Relaxed structures from a DFT study of N on Se's site in free-standing monolayer InSe

They can include metastable forms and reference structures, such as a clean host or a free molecule. Learned potentials proposed many of the starting structures, and made any amorphous part.

A slab (In72NSe71, charge +2, net moment 1 μB), relaxed in r2SCAN+rVV10:
144
Lattice="24.0428 0 0 -12.0214 20.8217 0 0 0 21" pbc="T T F"
Se 0.076 2.266 7.485
Se 4.153 2.29 7.588
Se -9.926 19.544 7.573
Se 2.013 5.914 7.705
Se 9.912 19.596 7.702
Se 6.048 5.818 7.819
Se -7.978 16.121 7.827
Se 12.021 16.156 7.837
Se -5.941 19.611 7.757
Se 8.092 2.325 7.871
Se 10.065 5.795 7.913
Se -0.018 9.263 7.915
Se 4.006 9.287 7.902
Se 8.023 9.256 7.925
Se 2 12.725 7.919
Se 6.001 12.722 7.932
Se 14.054 12.68 7.949
Se -3.976 16.142 7.888
Se 0.023 16.175 7.934
Se 4.004 16.192 7.918
Se 7.983 16.18 7.912
Se -1.947 19.649 7.936
Se 5.997 19.675 7.912
Se 12.11 2.33 7.981
Se 14.093 5.773 8.013
Se 12.055 9.229 7.972
Se 16.079 9.2 8.021
Se -5.974 12.644 7.954
Se -1.998 12.677 7.966
Se 10.015 12.706 7.964
Se 2.055 19.677 7.978
Se 16.17 2.331 8.064
Se 18.113 5.736 8.077
Se -3.953 9.126 8.063
Se 20.305 2.352 8.424
Se -1.904 5.531 8.427
In 2.113 3.477 8.689
In 12.079 20.717 8.692
In -7.997 20.801 8.896
In 6.027 3.479 9.037
In -9.981 17.333 9.039
In 4.023 6.938 9.09
In -5.998 17.325 9.095
In 10.028 17.349 9.09
In -4.007 20.81 9.091
In 12.059 0.003 9.215
In 10.065 3.489 9.187
In 8.033 6.928 9.168
In 12.052 6.916 9.245
In 0.129 6.995 9.22
In 1.995 10.417 9.192
In 6.01 10.407 9.195
In 10.029 10.38 9.208
In 14.059 10.38 9.243
In -7.971 13.855 9.186
In -3.996 13.855 9.216
In 0.005 13.863 9.216
In 3.995 13.882 9.199
In 7.996 13.881 9.195
In 12.046 13.877 9.164
In -1.997 17.314 9.176
In 2.016 17.339 9.217
In 5.993 17.357 9.193
In 8.034 20.683 9.22
In 14.108 3.468 9.288
In 16.083 6.907 9.323
In -5.96 10.361 9.286
In -1.978 10.387 9.279
In 4.051 20.814 9.281
In -1.408 3.125 9.43
In 18.112 3.486 9.431
In 20.061 6.869 9.43
In 23.872 0.275 11.436
N -0.473 2.585 11.41
In 1.666 3.488 11.432
In 3.916 0.043 11.676
In 5.837 3.485 11.823
In -10.081 17.495 11.824
In 7.934 0.013 11.882
In 3.943 6.874 11.883
In -6.058 17.384 11.879
In 10.044 17.449 11.882
In 12.004 0.008 12.004
In 9.954 3.491 11.974
In 7.976 6.919 11.954
In 11.998 6.926 12.031
In 0.052 7.04 11.994
In 1.981 10.425 11.984
In 5.98 10.388 11.982
In 10.001 10.395 12
In 14.023 10.42 12.031
In -4.029 13.901 12
In -0.01 13.879 12.004
In 3.988 13.887 11.985
In 7.997 13.914 11.984
In 12.025 13.929 11.955
In -8.029 13.95 11.972
In -2.036 17.338 11.966
In 1.995 17.344 12.004
In 5.981 17.365 11.984
In 7.958 20.728 11.995
In 14.012 3.474 12.076
In 16.014 6.946 12.118
In -6.014 10.442 12.075
In -2.005 10.424 12.067
In 4.007 20.819 12.069
In 17.965 3.54 12.197
In 19.94 6.972 12.196
In -1.939 3.435 12.64
Se 3.663 2.362 12.874
Se -10.231 19.933 12.895
Se 7.856 2.335 13.113
Se 1.923 5.565 13.075
Se -6.161 19.738 13.075
Se 10.169 19.846 13.079
Se 5.938 5.744 13.173
Se 3.963 9.173 13.203
Se 7.985 9.229 13.244
Se 6.002 12.721 13.241
Se 10.021 12.749 13.206
Se 14.014 12.773 13.236
Se -4.08 16.247 13.219
Se -8.104 16.324 13.156
Se 8.061 16.273 13.194
Se 12.029 16.285 13.154
Se -2.088 19.687 13.173
Se 11.948 2.321 13.266
Se 9.962 5.783 13.274
Se 0.015 9.284 13.348
Se 12.005 9.258 13.28
Se 16.015 9.285 13.341
Se 2.001 12.725 13.276
Se -6.048 12.79 13.29
Se -2.024 12.759 13.295
Se -0.031 16.206 13.259
Se 4.005 16.191 13.278
Se 1.971 19.659 13.285
Se 19.992 2.215 13.387
Se 15.988 2.288 13.399
Se 13.987 5.786 13.351
Se -1.942 5.874 13.385
Se -4.007 9.306 13.398
Se 5.997 19.637 13.352
Se 17.983 5.813 13.515

A slab (In72NSe71, charge +2, net moment 1 μB), relaxed in r2SCAN+rVV10:
144
Lattice="24.0428 0 0 -12.0214 20.8217 0 0 0 21" pbc="T T F"
Se 0.001 2.344 7.795
Se 4.028 2.322 7.795
Se 20.015 2.323 7.796
Se -2.01 5.809 7.789
Se 2.011 5.81 7.788
Se 6.01 5.791 7.835
Se 18.032 5.791 7.831
Se -4.016 9.255 7.844
Se 0.002 9.269 7.823
Se 4.017 9.256 7.839
Se -8.004 16.184 7.836
Se 8.004 16.183 7.836
Se 12.022 16.174 7.833
Se -5.981 19.655 7.796
Se -1.998 19.671 7.834
Se 2 19.671 7.834
Se 5.982 19.654 7.797
Se 8.011 2.311 7.855
Se 12.023 2.31 7.876
Se 16.033 2.311 7.853
Se 10.011 5.784 7.918
Se 14.035 5.784 7.91
Se 8.011 9.264 7.869
Se 12.023 9.27 7.909
Se 16.032 9.261 7.862
Se -6.02 12.721 7.857
Se -2.011 12.728 7.885
Se 2.015 12.728 7.878
Se 6.019 12.722 7.853
Se 10.015 12.73 7.862
Se 14.028 12.729 7.86
Se -4.01 16.2 7.859
Se 0.002 16.208 7.879
Se 4.011 16.198 7.855
Se -9.983 19.649 7.917
Se 9.985 19.648 7.92
In 0.001 0.036 8.998
In 2.033 3.503 9.049
In 22.011 3.503 9.049
In 4.093 0.029 9.085
In 19.95 0.029 9.086
In 10.011 3.446 9.14
In 14.036 3.449 9.14
In 6.01 3.484 9.111
In 18.032 3.486 9.111
In -4.005 6.939 9.109
In 0.001 6.947 9.073
In 4.002 6.944 9.109
In 12.026 6.95 9.145
In 7.983 6.956 9.137
In 16.06 6.955 9.137
In -6.005 10.412 9.139
In -2.006 10.392 9.112
In 2.009 10.395 9.112
In 6 10.417 9.14
In 10 10.429 9.148
In 14.048 10.428 9.148
In -8.012 13.88 9.139
In -4.029 13.888 9.128
In 0.004 13.888 9.121
In 4.03 13.888 9.128
In 8.01 13.88 9.14
In 12.023 13.867 9.139
In 10.012 17.286 9.117
In 14.03 17.287 9.117
In -6.016 17.365 9.115
In -2.013 17.372 9.125
In 2.018 17.371 9.125
In 6.015 17.363 9.115
In -4 20.81 9.115
In 0.002 20.805 9.131
In 4.001 20.812 9.116
In 4.077 0.031 11.864
In 19.965 0.031 11.865
In 0.001 0.271 11.904
In -1.822 3.386 11.851
In 1.823 3.386 11.851
In 9.995 3.443 11.93
In 14.052 3.447 11.929
In 5.951 3.48 11.898
In 18.091 3.481 11.898
In -3.974 6.891 11.896
In 0.001 6.936 11.857
In 3.971 6.896 11.896
In 7.972 6.949 11.926
In 12.026 6.946 11.94
In 16.071 6.948 11.926
In -5.995 10.4 11.926
In -2.005 10.382 11.9
In 2.008 10.386 11.9
In 5.991 10.404 11.926
In 9.997 10.43 11.936
In 14.051 10.429 11.936
In -8.018 13.894 11.928
In -4.03 13.888 11.916
In 0.004 13.884 11.915
In 4.031 13.887 11.915
In 8.015 13.893 11.928
In 12.023 13.878 11.927
In 10.038 17.334 11.898
In 14.005 17.336 11.898
In -6.023 17.37 11.902
In -2.016 17.374 11.913
In 2.02 17.373 11.913
In 6.022 17.369 11.902
In -4.011 20.814 11.904
In 0.002 20.807 11.916
In 4.011 20.816 11.904
N 0.001 2.342 12.304
Se -10.056 19.754 13.009
Se 10.057 19.754 13.007
Se 3.895 2.326 13.125
Se 20.148 2.326 13.124
Se -1.947 5.697 13.126
Se 1.948 5.697 13.127
Se -2.01 12.713 13.145
Se 7.958 2.309 13.17
Se 12.023 2.306 13.18
Se 16.086 2.31 13.172
Se 5.977 5.773 13.193
Se 10 5.78 13.154
Se 14.046 5.78 13.162
Se 18.065 5.773 13.197
Se -3.988 9.209 13.176
Se 0.002 9.228 13.163
Se 3.988 9.211 13.181
Se 8 9.256 13.202
Se 12.023 9.27 13.174
Se 16.043 9.253 13.209
Se -6.016 12.722 13.197
Se 2.013 12.713 13.151
Se 6.015 12.723 13.202
Se 10.016 12.741 13.21
Se 14.027 12.74 13.212
Se -8.028 16.229 13.19
Se -4.021 16.208 13.173
Se 0.002 16.207 13.157
Se 4.023 16.206 13.177
Se 8.028 16.228 13.19
Se 12.022 16.206 13.202
Se -6.016 19.673 13.199
Se -2.011 19.677 13.199
Se 2.013 19.676 13.199
Se 6.017 19.672 13.198

A slab (In72NSe71, charge +2, net moment 3 μB), relaxed in r2SCAN+rVV10:
144
Lattice="24.0428 0 0 -12.0214 20.8217 0 0 0 21" pbc="T T F"
Se 0.003 2.315 7.743
Se 0.002 9.284 7.843
Se -5.984 19.651 7.842
Se 5.986 19.65 7.843
Se 4.018 2.306 7.869
Se 8.033 2.304 7.91
Se 12.025 2.309 7.893
Se 16.013 2.305 7.903
Se 20.025 2.304 7.873
Se -1.999 5.797 7.881
Se 2.002 5.798 7.866
Se 10.031 5.783 7.91
Se 14.017 5.782 7.899
Se 18.02 5.791 7.946
Se -4.007 9.274 7.909
Se 4.008 9.275 7.906
Se 8.02 9.267 7.907
Se 12.023 9.255 7.901
Se 16.026 9.263 7.902
Se -6.005 12.726 7.894
Se -2.001 12.738 7.879
Se 2.004 12.739 7.877
Se 6.009 12.729 7.892
Se 10.012 12.718 7.9
Se 14.031 12.716 7.905
Se -7.997 16.185 7.911
Se -3.993 16.19 7.879
Se 0.002 16.195 7.878
Se 3.997 16.19 7.877
Se 7.999 16.185 7.902
Se 12.02 16.181 7.948
Se -10.005 19.662 7.879
Se -1.991 19.658 7.877
Se 1.995 19.658 7.878
Se 10.004 19.66 7.868
Se 6.023 5.792 7.953
In -0.005 0.034 9.071
In -1.974 3.45 9.07
In 6.02 3.446 9.147
In 18.021 3.448 9.148
In 1.977 3.458 9.071
In -3.996 6.961 9.148
In 0.007 6.99 9.123
In 3.989 6.963 9.147
In -9.995 17.353 9.146
In 9.991 17.355 9.147
In -7.97 20.801 9.123
In 7.973 20.795 9.123
In 10.039 3.467 9.178
In 14.012 3.471 9.178
In 8.051 6.963 9.175
In 12.029 6.95 9.186
In 15.994 6.96 9.177
In -6.019 10.425 9.178
In -1.984 10.437 9.154
In 1.987 10.439 9.154
In 6.017 10.43 9.178
In 10.029 10.411 9.186
In 14.02 10.406 9.186
In 12.02 13.841 9.176
In -8.004 13.865 9.178
In -3.998 13.886 9.167
In 0.003 13.892 9.162
In 4.001 13.887 9.166
In 8.007 13.87 9.177
In -1.992 17.347 9.162
In 1.997 17.347 9.162
In -5.977 17.356 9.154
In 5.982 17.354 9.153
In -3.991 20.791 9.154
In 0.003 20.813 9.166
In 3.995 20.796 9.153
In -0.005 0.224 11.89
In -1.811 3.356 11.892
In 1.81 3.361 11.887
In 5.968 3.445 11.942
In 18.071 3.446 11.942
In -3.969 6.918 11.943
In 3.961 6.919 11.941
In 0.006 6.976 11.902
In -1.982 10.427 11.941
In 1.985 10.429 11.941
In 0.003 13.889 11.95
In -1.995 17.349 11.95
In 2 17.349 11.949
In -10.019 17.397 11.942
In -5.984 17.362 11.941
In 5.989 17.36 11.94
In 10.015 17.399 11.941
In -7.983 20.808 11.902
In -4.001 20.794 11.941
In 4.004 20.799 11.941
In 7.985 20.803 11.902
In 10.025 3.465 11.965
In 14.025 3.469 11.965
In 12.029 6.947 11.973
In 8.041 6.958 11.965
In 16.003 6.955 11.965
In -6.011 10.415 11.965
In 6.008 10.419 11.965
In 10.026 10.412 11.973
In 14.023 10.407 11.973
In -8.009 13.878 11.965
In -3.999 13.885 11.954
In 4.002 13.886 11.953
In 8.012 13.882 11.964
In 12.02 13.851 11.965
In 0.002 20.814 11.953
N 0.001 2.314 12.368
Se 3.896 2.312 13.133
Se 20.144 2.309 13.131
Se -1.945 5.692 13.124
Se 1.947 5.69 13.137
Se -10.069 19.762 13.125
Se 10.069 19.761 13.134
Se 7.984 2.303 13.191
Se 12.025 2.305 13.237
Se 16.06 2.303 13.199
Se 5.995 5.776 13.156
Se 10.021 5.778 13.237
Se 14.027 5.777 13.248
Se 18.047 5.775 13.164
Se -3.982 9.234 13.194
Se 0.002 9.245 13.228
Se 3.983 9.234 13.196
Se 8.01 9.26 13.24
Se 16.035 9.256 13.246
Se -6.002 12.729 13.238
Se -1.999 12.725 13.229
Se 2.002 12.725 13.231
Se 6.005 12.731 13.238
Se 10.012 12.729 13.246
Se 14.03 12.728 13.242
Se -8.019 16.227 13.191
Se -4.004 16.198 13.229
Se 0.002 16.195 13.232
Se 4.007 16.198 13.229
Se 8.021 16.227 13.199
Se 12.02 16.212 13.161
Se -6.018 19.671 13.228
Se -2.003 19.663 13.23
Se 2.007 19.663 13.229
Se 6.019 19.669 13.227
Se 12.023 9.255 13.257

A slab (In72NSe71, charge +2, net moment 1 μB), relaxed in r2SCAN+rVV10:
144
Lattice="24.0428 0 0 -12.0214 20.8217 0 0 0 21" pbc="T T F"
Se 0.005 2.344 7.803
Se 4.032 2.322 7.8
Se 20.019 2.323 7.801
Se -2.005 5.81 7.791
Se 2.015 5.81 7.787
Se 6.012 5.791 7.84
Se 18.036 5.79 7.832
Se -4.012 9.254 7.844
Se 0.007 9.268 7.819
Se 4.019 9.256 7.836
Se -8.002 16.184 7.837
Se 8.009 16.183 7.836
Se 12.026 16.175 7.835
Se -5.978 19.656 7.798
Se -1.993 19.673 7.836
Se 2.004 19.672 7.836
Se 5.986 19.654 7.799
Se 8.016 2.312 7.853
Se 12.028 2.311 7.869
Se 16.036 2.312 7.85
Se 10.016 5.782 7.917
Se 14.04 5.782 7.906
Se 8.013 9.264 7.876
Se 12.028 9.268 7.912
Se 16.037 9.26 7.863
Se -6.017 12.72 7.858
Se -2.006 12.727 7.886
Se 2.02 12.726 7.873
Se 6.023 12.722 7.85
Se 10.019 12.731 7.865
Se 14.032 12.729 7.861
Se -4.007 16.2 7.864
Se 0.007 16.207 7.884
Se 4.017 16.197 7.857
Se -9.98 19.648 7.918
Se 9.99 19.648 7.923
In 0.006 0.034 9.005
In 4.095 0.028 9.088
In 19.954 0.028 9.089
In 10.018 3.443 9.14
In 14.038 3.449 9.14
In 2.037 3.507 9.053
In 6.016 3.482 9.113
In 18.033 3.485 9.113
In 22.015 3.504 9.052
In -4.001 6.939 9.11
In 0.006 6.949 9.075
In 4.004 6.946 9.11
In 12.033 6.945 9.145
In 7.989 6.952 9.137
In 16.062 6.952 9.138
In -6 10.411 9.14
In -2 10.389 9.112
In 2.013 10.395 9.113
In 5.999 10.419 9.14
In 10.005 10.429 9.148
In 14.054 10.428 9.149
In -8.008 13.88 9.14
In -4.025 13.885 9.128
In 0.012 13.883 9.121
In 4.033 13.886 9.129
In 8.01 13.88 9.14
In 12.028 13.868 9.14
In 10.016 17.285 9.119
In 14.034 17.288 9.12
In -6.015 17.365 9.116
In -2.009 17.374 9.125
In 2.025 17.373 9.125
In 6.02 17.362 9.116
In -3.997 20.814 9.116
In 0.006 20.812 9.131
In 4.006 20.816 9.116
In 4.08 0.031 11.867
In 19.97 0.031 11.868
In 0.006 0.273 11.91
In -1.816 3.387 11.855
In 1.825 3.389 11.855
In 10.002 3.441 11.929
In 14.054 3.446 11.929
In 5.957 3.478 11.899
In 18.092 3.481 11.9
In -3.97 6.891 11.896
In 0.006 6.939 11.859
In 3.972 6.899 11.896
In 7.978 6.945 11.927
In 12.033 6.942 11.94
In 16.073 6.946 11.926
In -5.991 10.399 11.926
In -1.999 10.38 11.9
In 2.012 10.386 11.9
In 5.989 10.407 11.926
In 10.002 10.431 11.937
In 14.057 10.429 11.936
In -8.014 13.894 11.929
In -4.026 13.885 11.916
In 0.012 13.88 11.915
In 4.034 13.885 11.915
In 8.016 13.894 11.929
In 12.028 13.879 11.929
In 10.042 17.335 11.901
In 14.009 17.337 11.901
In -6.022 17.371 11.903
In -2.012 17.376 11.914
In 2.027 17.374 11.913
In 6.027 17.368 11.904
In -4.007 20.817 11.904
In 0.006 20.813 11.916
In 4.016 20.819 11.905
N 0.005 2.343 12.309
Se -10.052 19.754 13.016
Se 10.062 19.753 13.011
Se 3.9 2.327 13.126
Se 20.151 2.327 13.124
Se -1.942 5.699 13.127
Se 1.951 5.7 13.132
Se -2.005 12.712 13.143
Se 7.964 2.31 13.173
Se 12.028 2.308 13.188
Se 16.088 2.311 13.176
Se 5.98 5.774 13.19
Se 10.005 5.778 13.156
Se 14.051 5.778 13.167
Se 18.069 5.773 13.197
Se -3.983 9.209 13.176
Se 0.007 9.229 13.167
Se 3.991 9.212 13.185
Se 8.002 9.256 13.195
Se 12.028 9.268 13.172
Se 16.048 9.252 13.208
Se -6.012 12.721 13.197
Se 2.018 12.711 13.156
Se 6.018 12.724 13.205
Se 10.019 12.742 13.208
Se 14.032 12.74 13.213
Se -8.024 16.228 13.192
Se -4.018 16.207 13.169
Se 0.007 16.206 13.152
Se 4.027 16.204 13.177
Se 8.032 16.228 13.193
Se 12.026 16.207 13.205
Se -6.012 19.674 13.2
Se -2.007 19.679 13.198
Se 2.017 19.678 13.198
Se 6.02 19.672 13.199

A slab (In72NSe71, charge +2, net moment 1 μB), relaxed in r2SCAN+rVV10:
144
Lattice="24.0428 0 0 -12.0214 20.8217 0 0 0 21" pbc="T T F"
Se 0.077 2.27 7.478
Se 4.156 2.293 7.579
Se -9.923 19.545 7.57
Se 2.014 5.915 7.704
Se 9.914 19.596 7.702
Se 8.095 2.33 7.85
Se 6.048 5.814 7.818
Se -7.982 16.117 7.83
Se 12.02 16.152 7.826
Se -5.935 19.618 7.763
Se 10.069 5.788 7.922
Se -0.017 9.261 7.921
Se 4.005 9.285 7.911
Se 2.004 12.722 7.923
Se 6.002 12.724 7.94
Se 14.055 12.679 7.938
Se -3.976 16.141 7.925
Se 4.008 16.192 7.921
Se 7.985 16.182 7.914
Se -1.944 19.66 7.945
Se 5.998 19.677 7.918
Se 12.11 2.334 7.97
Se 14.096 5.77 8.024
Se 12.06 9.229 7.997
Se 16.08 9.199 8.028
Se 8.023 9.254 7.953
Se -5.979 12.639 7.957
Se -1.996 12.671 7.98
Se 10.019 12.71 7.97
Se 0.029 16.175 7.964
Se 2.055 19.683 7.987
Se 16.169 2.335 8.071
Se 18.113 5.739 8.085
Se -3.954 9.124 8.07
Se 20.305 2.356 8.427
Se -1.904 5.531 8.43
In 2.117 3.475 8.686
In -11.961 20.723 8.686
In -7.998 20.81 8.893
In 6.034 3.473 9.04
In -9.99 17.333 9.036
In 8.016 0.01 9.095
In 4.026 6.93 9.094
In -6.015 17.335 9.096
In 10.035 17.347 9.089
In 12.063 0.019 9.224
In 10.061 3.477 9.196
In 8.032 6.913 9.174
In 0.131 6.99 9.223
In 1.994 10.415 9.2
In 6.003 10.411 9.202
In 10.033 10.389 9.216
In -4.003 13.838 9.224
In -7.979 13.851 9.193
In 0.011 13.851 9.225
In 3.995 13.885 9.207
In 7.999 13.886 9.2
In 12.056 13.881 9.169
In -1.992 17.332 9.181
In 2.032 17.349 9.224
In 5.997 17.359 9.198
In 8.039 20.686 9.219
In 14.099 3.462 9.297
In 12.053 6.907 9.256
In 16.083 6.908 9.334
In -5.961 10.36 9.296
In -1.978 10.377 9.289
In 14.068 10.391 9.253
In 4.054 20.819 9.288
In -1.402 3.124 9.429
In 18.11 3.487 9.436
In 20.061 6.869 9.436
In 23.878 0.278 11.431
N -0.467 2.583 11.407
In 1.678 3.483 11.432
In 3.915 0.051 11.673
In 5.846 3.475 11.824
In -10.087 17.494 11.82
In 7.934 0.033 11.885
In 3.946 6.866 11.887
In -6.076 17.395 11.882
In 10.051 17.447 11.882
In 12.006 0.025 12.011
In 9.95 3.478 11.981
In 7.976 6.903 11.96
In 11.997 6.917 12.042
In 0.057 7.033 11.997
In 1.982 10.421 11.991
In 5.975 10.392 11.99
In 10.006 10.404 12.01
In 14.032 10.434 12.041
In -8.036 13.948 11.977
In -4.037 13.886 12.009
In -0.003 13.868 12.012
In 3.99 13.888 11.992
In 8.002 13.919 11.989
In 12.036 13.934 11.958
In -2.032 17.356 11.976
In 2.011 17.353 12.012
In 5.987 17.367 11.989
In 7.964 20.729 11.994
In 16.033 0.002 12.076
In 14.003 3.467 12.086
In 16.014 6.947 12.128
In -6.014 10.441 12.085
In -2.004 10.413 12.076
In 17.965 3.539 12.203
In 19.943 6.969 12.203
In -1.934 3.433 12.64
Se 3.667 2.362 12.883
Se -10.228 19.932 12.888
Se 7.854 2.337 13.145
Se 1.926 5.559 13.08
Se -6.16 19.747 13.072
Se 10.175 19.846 13.074
Se 5.936 5.736 13.179
Se 3.964 9.168 13.207
Se 7.986 9.226 13.233
Se 6.005 12.724 13.247
Se 10.026 12.757 13.212
Se -4.084 16.248 13.195
Se -0.026 16.207 13.244
Se -8.111 16.324 13.159
Se 8.066 16.276 13.199
Se 12.031 16.287 13.164
Se -2.089 19.699 13.178
Se 11.945 2.324 13.294
Se 9.962 5.774 13.282
Se 12.01 9.258 13.275
Se 2.006 12.721 13.288
Se -6.055 12.788 13.303
Se -2.023 12.754 13.298
Se 14.014 12.779 13.26
Se 4.011 16.192 13.288
Se 1.972 19.665 13.29
Se 19.996 2.215 13.388
Se 15.989 2.29 13.407
Se 13.989 5.783 13.359
Se -1.938 5.871 13.39
Se -4.007 9.303 13.408
Se 0.018 9.277 13.356
Se 16.016 9.286 13.353
Se 6.003 19.639 13.355
Se 17.986 5.812 13.522

A slab (In72NSe71, net moment 1 μB), relaxed in r2SCAN+rVV10:
144
Lattice="24.0428 0 0 -12.0214 20.8217 0 0 0 21" pbc="T T F"
Se 0 2.314 7.762
Se 4.019 2.311 7.844
Se 20.024 2.311 7.844
Se -2.007 5.795 7.844
Se 2.007 5.796 7.842
Se -10.01 19.657 7.845
Se 10.01 19.657 7.846
Se 8.015 2.317 7.889
Se 12.022 2.318 7.899
Se 16.028 2.317 7.89
Se 6.015 5.786 7.88
Se 10.019 5.785 7.903
Se 14.024 5.785 7.903
Se 18.029 5.786 7.881
Se -4.01 9.253 7.889
Se 0 9.268 7.858
Se 4.011 9.253 7.889
Se 8.016 9.254 7.903
Se 12.022 9.254 7.908
Se 16.027 9.254 7.903
Se -6.015 12.722 7.899
Se -2.005 12.727 7.884
Se 2.006 12.727 7.884
Se 6.015 12.722 7.899
Se 10.019 12.723 7.903
Se 14.024 12.723 7.903
Se -8.017 16.192 7.889
Se -4.006 16.192 7.884
Se 0 16.195 7.886
Se 4.006 16.192 7.885
Se 8.017 16.193 7.89
Se 12.021 16.19 7.881
Se -5.999 19.658 7.857
Se -2 19.665 7.884
Se 2.001 19.665 7.885
Se 5.999 19.658 7.858
In -0.001 0.024 9.083
In -1.985 3.459 9.08
In 1.984 3.461 9.079
In 0 6.948 9.119
In 4.001 6.931 9.15
In -8.008 20.818 9.119
In 8.007 20.818 9.119
In 12.021 0 9.165
In 6 3.47 9.15
In 10.015 3.469 9.174
In 14.028 3.469 9.175
In 18.044 3.47 9.151
In -4.001 6.932 9.151
In 8.01 6.938 9.172
In 12.022 6.94 9.181
In 16.033 6.938 9.172
In -6.008 10.409 9.174
In -2 10.41 9.152
In 2 10.41 9.153
In 6.009 10.409 9.174
In 10.017 10.411 9.181
In 14.026 10.411 9.181
In -8.015 13.884 9.174
In -4.007 13.881 9.164
In 0 13.881 9.16
In 4.007 13.881 9.165
In 8.015 13.884 9.175
In 12.022 13.886 9.173
In -10.022 17.361 9.15
In -6.009 17.355 9.153
In -2.004 17.352 9.16
In 2.004 17.352 9.161
In 6.01 17.355 9.154
In 10.023 17.361 9.152
In -4.01 20.819 9.152
In 4.01 20.819 9.153
In 4.004 0.003 11.903
In 8.003 0 11.937
In 12.021 0.001 11.949
In 16.04 0 11.939
In 20.039 0.003 11.903
In 0 0.216 11.887
In -1.816 3.361 11.882
In 1.815 3.362 11.882
In 5.949 3.467 11.935
In 18.095 3.467 11.936
In -3.973 6.889 11.936
In 0.001 6.935 11.902
In 3.973 6.888 11.935
In -1.998 10.401 11.937
In 1.998 10.401 11.937
In -4.008 13.881 11.948
In 0 13.878 11.945
In 4.008 13.881 11.949
In -10.046 17.405 11.935
In -6.016 17.361 11.938
In -2.007 17.353 11.945
In 2.007 17.353 11.946
In 6.017 17.361 11.939
In 10.046 17.406 11.936
In 10.001 3.467 11.96
In 14.042 3.467 11.96
In 8 6.932 11.957
In 12.022 6.937 11.966
In 16.043 6.932 11.958
In -5.999 10.398 11.959
In 6 10.397 11.96
In 10.015 10.413 11.966
In 14.028 10.413 11.966
In -8.02 13.897 11.959
In 8.02 13.897 11.96
In 12.022 13.897 11.958
N 0 2.314 12.378
Se 3.898 2.316 13.16
Se 7.969 2.315 13.208
Se 12.021 2.315 13.224
Se 16.074 2.315 13.208
Se 20.145 2.315 13.161
Se -1.95 5.688 13.159
Se 1.951 5.689 13.16
Se 5.988 5.771 13.222
Se 10.009 5.781 13.234
Se 14.034 5.781 13.234
Se 18.055 5.771 13.223
Se -3.986 9.215 13.208
Se 0 9.231 13.209
Se 3.986 9.214 13.208
Se 8.007 9.248 13.234
Se 16.036 9.248 13.234
Se 12.022 9.254 13.238
Se -6.011 12.724 13.224
Se -2.004 12.715 13.217
Se 2.004 12.715 13.217
Se 6.011 12.724 13.224
Se 10.02 12.733 13.234
Se 14.024 12.733 13.234
Se -8.038 16.233 13.208
Se -4.015 16.199 13.217
Se 0 16.195 13.218
Se 4.015 16.199 13.218
Se 8.038 16.232 13.209
Se 12.022 16.22 13.224
Se -6.03 19.676 13.21
Se -2.012 19.67 13.217
Se 2.012 19.67 13.218
Se 6.03 19.676 13.211
Se -10.073 19.757 13.16
Se 10.073 19.758 13.161
